Relaxed structures: CuAu(101) on SiO2(001) (α-cristobalite structure)

The metal film is strained to fit the substrate, and the learned potential PET-MAD placed it. DFT then relaxed the substrate's upper half and the film's two nearest planes, with the rest of the film rigid.

The substrate's slab alone (96 O and 48 Si atoms), relaxed in r2SCAN+rVV10:
144
Lattice="9.7939 0 0 0 14.6908 0 0 0 32.2818" pbc="T T F"
O 1.147 1.602 5.5
O 6.044 1.602 5.5
O 1.147 6.499 5.5
O 6.044 6.499 5.5
O 1.147 11.396 5.5
O 6.044 11.396 5.5
Si 1.541 2.886 6.191
Si 6.438 2.886 6.191
Si 1.541 7.783 6.191
Si 6.438 7.783 6.191
Si 1.541 12.68 6.191
Si 6.438 12.68 6.191
O 3.012 3.51 6.319
O 7.909 3.51 6.319
O 3.012 8.407 6.319
O 7.909 8.407 6.319
O 3.012 13.304 6.319
O 7.909 13.304 6.319
O 0.602 3.777 7.143
O 5.498 3.777 7.143
O 0.602 8.673 7.143
O 5.498 8.673 7.143
O 0.602 13.57 7.143
O 5.498 13.57 7.143
Si 3.949 3.969 7.555
Si 8.846 3.969 7.555
Si 3.949 8.866 7.555
Si 8.846 8.866 7.555
Si 3.949 13.763 7.555
Si 8.846 13.763 7.555
O 3.718 0.605 7.981
O 8.615 0.605 7.981
O 3.718 5.502 7.981
O 8.615 5.502 7.981
O 3.718 10.399 7.981
O 8.615 10.399 7.981
O 3.603 3.058 8.854
O 8.5 3.058 8.854
O 3.603 7.955 8.854
O 8.5 7.955 8.854
O 3.603 12.852 8.854
O 8.5 12.852 8.854
Si 3.369 1.516 9.265
Si 8.266 1.516 9.265
Si 3.369 6.412 9.265
Si 8.266 6.412 9.265
Si 3.369 11.309 9.265
Si 8.266 11.309 9.265
O 1.819 1.313 9.672
O 6.715 1.313 9.672
O 1.819 6.21 9.672
O 6.715 6.21 9.672
O 1.819 11.107 9.672
O 6.715 11.107 9.672
O 4.269 1.137 10.552
O 9.166 1.137 10.552
O 4.269 6.034 10.552
O 9.166 6.034 10.552
O 4.269 10.931 10.552
O 9.166 10.931 10.552
Si 0.919 0.921 10.955
Si 5.816 0.921 10.955
Si 0.919 5.818 10.955
Si 5.816 5.818 10.955
Si 0.919 10.715 10.955
Si 5.816 10.715 10.955
O 1.147 4.272 11.357
O 6.044 4.272 11.357
O 1.147 9.169 11.357
O 6.044 9.169 11.357
O 1.147 14.066 11.357
O 6.044 14.066 11.357
O 1.31 1.844 12.234
O 6.169 1.811 12.248
O 1.295 6.709 12.245
O 6.184 6.723 12.241
O 6.207 11.628 12.238
O 1.258 11.608 12.251
Si 6.421 3.357 12.623
Si 1.562 8.252 12.603
Si 6.433 8.262 12.64
Si 1.489 13.155 12.644
Si 1.529 3.389 12.671
Si 6.412 13.18 12.662
O 7.988 3.555 12.943
O 3.127 8.46 12.931
O 7.987 8.457 13.045
O 3.046 13.33 13.018
O 3.047 3.648 13.164
O 7.928 13.436 13.154
O 0.584 3.785 13.932
O 5.557 3.769 13.911
O 0.698 8.657 13.903
O 5.532 8.65 13.939
O 0.604 13.537 13.936
O 5.47 13.548 13.925
Si 8.803 3.967 14.267
Si 3.954 8.828 14.259
Si 8.937 8.829 14.294
Si 3.914 13.753 14.306
Si 4.038 3.961 14.42
Si 8.876 13.763 14.432
O 8.525 5.521 14.634
O 3.628 0.59 14.697
O 3.712 10.383 14.657
O 8.707 10.379 14.693
O 8.688 0.576 14.948
O 3.867 5.487 14.915
O 8.381 3.086 15.538
O 3.486 7.957 15.526
O 8.656 7.938 15.603
O 3.562 12.817 15.585
O 3.773 2.997 15.674
O 8.544 12.765 15.67
Si 3.363 1.474 16.045
Si 8.226 6.413 15.959
Si 8.353 11.224 16.021
Si 3.345 11.28 15.95
Si 8.341 1.592 16.172
Si 3.499 6.458 16.154
O 6.705 6.4 16.391
O 6.813 10.883 16.429
O 1.823 11.066 16.438
O 1.832 1.429 16.458
O 6.809 1.302 16.633
O 1.981 6.037 16.609
O 9.216 5.821 17.127
Si 5.702 10.036 17.131
Si 5.804 0.216 17.236
O 4.348 0.866 17.187
Si 0.833 5.134 17.156
O 4.306 10.761 17.176
Si 0.926 10.058 17.316
O 9.248 10.696 17.268
O 9.291 1.509 17.437
O 4.412 6.415 17.445
O 1.018 3.659 17.52
O 5.898 8.586 17.581
O 6.136 13.476 17.613
Si 1.042 1.938 17.844
Si 5.961 6.849 17.826
O 1.381 8.76 17.933
O 6.635 6.48 19.131
O 1.641 1.607 19.196

The strained film alone (44 Au and 44 Cu atoms), relaxed in r2SCAN+rVV10:
88
Lattice="9.7939 0 0 0 14.6908 0 0 0 32.2818" pbc="T T F"
Au 8.624 1.066 20.024
Au 3.292 2.41 20.022
Au 7.723 3.739 20.027
Au 2.391 5.076 20.024
Au 6.84 6.413 20.026
Au 1.497 7.744 20.028
Au 5.945 9.084 20.026
Au 0.603 10.41 20.027
Au 5.055 11.756 20.03
Au 9.503 13.079 20.028
Au 4.162 14.427 20.025
Cu 1.547 0.388 20.105
Cu 6.01 1.731 20.11
Cu 0.66 3.082 20.108
Cu 5.121 4.418 20.108
Cu 9.568 5.74 20.11
Cu 4.226 7.081 20.108
Cu 8.676 8.412 20.109
Cu 3.334 9.75 20.109
Cu 7.781 11.081 20.108
Cu 2.443 12.416 20.109
Cu 6.893 13.757 20.1
Cu 3.242 0.896 22.241
Cu 7.698 2.226 22.242
Cu 2.355 3.561 22.243
Cu 6.808 4.9 22.244
Cu 1.464 6.234 22.241
Cu 5.917 7.573 22.243
Cu 0.573 8.906 22.244
Cu 5.025 10.243 22.245
Cu 9.477 11.577 22.243
Cu 4.134 12.913 22.241
Cu 8.587 14.251 22.244
Au 5.907 0.225 22.291
Au 0.571 1.56 22.282
Au 5.022 2.897 22.287
Au 9.473 4.23 22.289
Au 4.131 5.567 22.286
Au 8.583 6.902 22.287
Au 3.241 8.237 22.285
Au 7.692 9.573 22.286
Au 2.35 10.908 22.286
Au 6.803 12.246 22.284
Au 1.459 13.578 22.287
Cu 0.58 0.069 24.467
Au 7.703 0.737 24.467
Cu 5.032 1.405 24.467
Au 2.361 2.073 24.467
Cu 9.483 2.74 24.467
Au 6.812 3.408 24.467
Cu 4.141 4.076 24.467
Au 1.47 4.744 24.467
Cu 8.593 5.411 24.467
Au 5.922 6.079 24.467
Cu 3.251 6.747 24.467
Au 0.58 7.415 24.467
Cu 7.703 8.082 24.467
Au 5.032 8.75 24.467
Cu 2.361 9.418 24.467
Au 9.483 10.086 24.467
Cu 6.812 10.754 24.467
Au 4.141 11.421 24.467
Cu 1.47 12.089 24.467
Au 8.593 12.757 24.467
Cu 5.922 13.425 24.467
Au 3.251 14.092 24.467
Cu 2.331 0.595 26.683
Au 9.454 1.263 26.683
Cu 6.783 1.93 26.683
Au 4.112 2.598 26.683
Cu 1.441 3.266 26.683
Au 8.564 3.934 26.683
Cu 5.893 4.601 26.683
Au 3.222 5.269 26.683
Cu 0.551 5.937 26.683
Au 7.673 6.605 26.683
Cu 5.002 7.272 26.683
Au 2.331 7.94 26.683
Cu 9.454 8.608 26.683
Au 6.783 9.276 26.683
Cu 4.112 9.943 26.683
Au 1.441 10.611 26.683
Cu 8.564 11.279 26.683
Au 5.893 11.947 26.683
Cu 3.222 12.615 26.683
Au 0.551 13.282 26.683
Cu 7.673 13.95 26.683
Au 5.002 14.618 26.683

The substrate's slab alone (96 O and 48 Si atoms), relaxed in r2SCAN+rVV10:
144
Lattice="9.7939 0 0 0 14.6908 0 0 0 32.2818" pbc="T T F"
O 1.147 1.602 5.5
O 6.044 1.602 5.5
O 1.147 6.499 5.5
O 6.044 6.499 5.5
O 1.147 11.396 5.5
O 6.044 11.396 5.5
Si 1.541 2.886 6.191
Si 6.438 2.886 6.191
Si 1.541 7.783 6.191
Si 6.438 7.783 6.191
Si 1.541 12.68 6.191
Si 6.438 12.68 6.191
O 3.012 3.51 6.319
O 7.909 3.51 6.319
O 3.012 8.407 6.319
O 7.909 8.407 6.319
O 3.012 13.304 6.319
O 7.909 13.304 6.319
O 0.602 3.777 7.143
O 5.498 3.777 7.143
O 0.602 8.673 7.143
O 5.498 8.673 7.143
O 0.602 13.57 7.143
O 5.498 13.57 7.143
Si 3.949 3.969 7.555
Si 8.846 3.969 7.555
Si 3.949 8.866 7.555
Si 8.846 8.866 7.555
Si 3.949 13.763 7.555
Si 8.846 13.763 7.555
O 3.718 0.605 7.981
O 8.615 0.605 7.981
O 3.718 5.502 7.981
O 8.615 5.502 7.981
O 3.718 10.399 7.981
O 8.615 10.399 7.981
O 3.603 3.058 8.854
O 8.5 3.058 8.854
O 3.603 7.955 8.854
O 8.5 7.955 8.854
O 3.603 12.852 8.854
O 8.5 12.852 8.854
Si 3.369 1.516 9.265
Si 8.266 1.516 9.265
Si 3.369 6.412 9.265
Si 8.266 6.412 9.265
Si 3.369 11.309 9.265
Si 8.266 11.309 9.265
O 1.819 1.313 9.672
O 6.715 1.313 9.672
O 1.819 6.21 9.672
O 6.715 6.21 9.672
O 1.819 11.107 9.672
O 6.715 11.107 9.672
O 4.269 1.137 10.552
O 9.166 1.137 10.552
O 4.269 6.034 10.552
O 9.166 6.034 10.552
O 4.269 10.931 10.552
O 9.166 10.931 10.552
Si 0.919 0.921 10.955
Si 5.816 0.921 10.955
Si 0.919 5.818 10.955
Si 5.816 5.818 10.955
Si 0.919 10.715 10.955
Si 5.816 10.715 10.955
O 1.147 4.272 11.357
O 6.044 4.272 11.357
O 1.147 9.169 11.357
O 6.044 9.169 11.357
O 1.147 14.066 11.357
O 6.044 14.066 11.357
O 1.301 1.824 12.239
O 6.198 1.824 12.239
O 1.301 6.721 12.239
O 6.198 6.721 12.239
O 1.301 11.618 12.239
O 6.198 11.618 12.239
Si 1.528 3.37 12.64
Si 6.425 3.37 12.64
Si 1.528 8.267 12.64
Si 6.425 8.267 12.64
Si 1.528 13.164 12.64
Si 6.425 13.164 12.64
O 3.076 3.586 13.044
O 7.973 3.586 13.044
O 3.076 8.483 13.044
O 7.973 8.483 13.044
O 3.076 13.38 13.044
O 7.973 13.38 13.044
O 0.629 3.761 13.924
O 5.526 3.761 13.924
O 0.629 8.658 13.924
O 5.526 8.658 13.924
O 0.629 13.555 13.924
O 5.526 13.555 13.924
Si 3.975 3.964 14.33
Si 8.872 3.964 14.33
Si 3.975 8.861 14.33
Si 8.872 8.861 14.33
Si 3.975 13.758 14.33
Si 8.872 13.758 14.33
O 3.74 0.611 14.741
O 8.637 0.611 14.741
O 3.74 5.508 14.741
O 8.637 5.508 14.741
O 3.74 10.404 14.741
O 8.637 10.404 14.741
O 3.627 3.055 15.615
O 8.524 3.055 15.615
O 3.627 7.952 15.615
O 8.524 7.952 15.615
O 3.627 12.848 15.615
O 8.524 12.848 15.615
Si 3.396 1.52 16.041
Si 8.293 1.52 16.041
Si 3.396 6.417 16.041
Si 8.293 6.417 16.041
Si 3.396 11.314 16.041
Si 8.293 11.314 16.041
O 1.848 1.327 16.454
O 6.745 1.327 16.454
O 1.848 6.224 16.454
O 6.745 6.224 16.454
O 1.848 11.121 16.454
O 6.745 11.121 16.454
O 4.334 1.06 17.274
O 9.231 1.06 17.274
O 4.334 5.957 17.274
O 9.231 5.957 17.274
O 4.334 10.854 17.274
O 9.231 10.854 17.274
Si 0.907 0.433 17.401
Si 5.804 0.433 17.401
Si 0.907 5.33 17.401
Si 5.804 5.33 17.401
Si 0.907 10.227 17.401
Si 5.804 10.227 17.401
O 1.299 4.039 18.086
O 6.196 4.039 18.086
O 1.299 8.936 18.086
O 6.196 8.936 18.086
O 1.299 13.833 18.086
O 6.196 13.833 18.086

The strained film alone (44 Au and 44 Cu atoms), relaxed in r2SCAN+rVV10:
88
Lattice="9.7939 0 0 0 14.6908 0 0 0 32.2818" pbc="T T F"
Au 8.75 0.932 20.383
Au 3.408 2.268 20.383
Au 7.86 3.604 20.383
Au 2.518 4.939 20.383
Au 6.97 6.275 20.383
Au 1.627 7.61 20.383
Au 6.079 8.946 20.383
Au 0.737 10.281 20.383
Au 5.189 11.617 20.383
Au 9.641 12.952 20.383
Au 4.299 14.288 20.383
Cu 1.682 0.266 20.455
Cu 6.134 1.602 20.455
Cu 0.792 2.937 20.455
Cu 5.243 4.273 20.455
Cu 9.695 5.608 20.455
Cu 4.353 6.944 20.455
Cu 8.805 8.279 20.455
Cu 3.463 9.615 20.455
Cu 7.914 10.95 20.455
Cu 2.572 12.286 20.455
Cu 7.024 13.621 20.455
Au 6.06 0.094 22.637
Cu 3.39 0.764 22.593
Au 0.718 1.43 22.637
Cu 7.841 2.099 22.593
Au 5.169 2.765 22.637
Cu 2.499 3.435 22.593
Au 9.621 4.101 22.637
Cu 6.951 4.77 22.593
Au 4.279 5.436 22.637
Cu 1.609 6.106 22.593
Au 8.731 6.772 22.637
Cu 6.061 7.441 22.593
Au 3.389 8.107 22.637
Cu 0.719 8.777 22.593
Au 7.841 9.443 22.637
Cu 5.17 10.112 22.593
Au 2.498 10.778 22.637
Cu 9.622 11.448 22.593
Au 6.95 12.114 22.637
Cu 4.28 12.784 22.593
Au 1.608 13.449 22.637
Cu 8.732 14.119 22.593
Au 7.898 0.627 24.818
Cu 5.227 1.295 24.818
Au 2.556 1.963 24.818
Cu 9.679 2.63 24.818
Au 7.008 3.298 24.818
Cu 4.337 3.966 24.818
Au 1.666 4.634 24.818
Cu 8.788 5.301 24.818
Au 6.117 5.969 24.818
Cu 3.446 6.637 24.818
Au 0.775 7.305 24.818
Cu 7.898 7.972 24.818
Au 5.227 8.64 24.818
Cu 2.556 9.308 24.818
Au 9.679 9.976 24.818
Cu 7.008 10.643 24.818
Au 4.337 11.311 24.818
Cu 1.666 11.979 24.818
Au 8.788 12.647 24.818
Cu 6.117 13.314 24.818
Au 3.446 13.982 24.818
Cu 0.775 14.65 24.818
Cu 2.527 0.485 27.034
Au 9.65 1.152 27.034
Cu 6.979 1.82 27.034
Au 4.307 2.488 27.034
Cu 1.636 3.156 27.034
Au 8.759 3.824 27.034
Cu 6.088 4.491 27.034
Au 3.417 5.159 27.034
Cu 0.746 5.827 27.034
Au 7.869 6.495 27.034
Cu 5.198 7.162 27.034
Au 2.527 7.83 27.034
Cu 9.65 8.498 27.034
Au 6.979 9.166 27.034
Cu 4.307 9.833 27.034
Au 1.636 10.501 27.034
Cu 8.759 11.169 27.034
Au 6.088 11.837 27.034
Cu 3.417 12.504 27.034
Au 0.746 13.172 27.034
Cu 7.869 13.84 27.034
Au 5.198 14.508 27.034
